Relaxed crystal structures

RbAuBr3 (C2/m), relaxed in r2SCAN+rVV10:
{"group": "I2/m", "cell": {"a": 8.004, "b": 7.355, "c": 11.125, "beta": 97.97}, "sites": [["Rb", "4i", 0.4976, 0, 0.2653], ["Au", "2a", 0, 0, 0], ["Au", "2c", 0, 0, 0.5], ["Br", "8j", 0.2229, 0.2379, 0.0302], ["Br", "4i", 0.9335, 0, 0.2791]]}

KAuBr3 (I4/mmm), relaxed in r2SCAN+rVV10:
{"group": "I4/mmm", "cell": {"a": 7.575, "c": 11.096}, "sites": [["K", "4d", 0, 0.5, 0.25], ["Au", "2a", 0, 0, 0], ["Au", "2b", 0, 0, 0.5], ["Br", "8h", 0.2327, 0.2327, 0], ["Br", "4e", 0, 0, 0.2787]]}
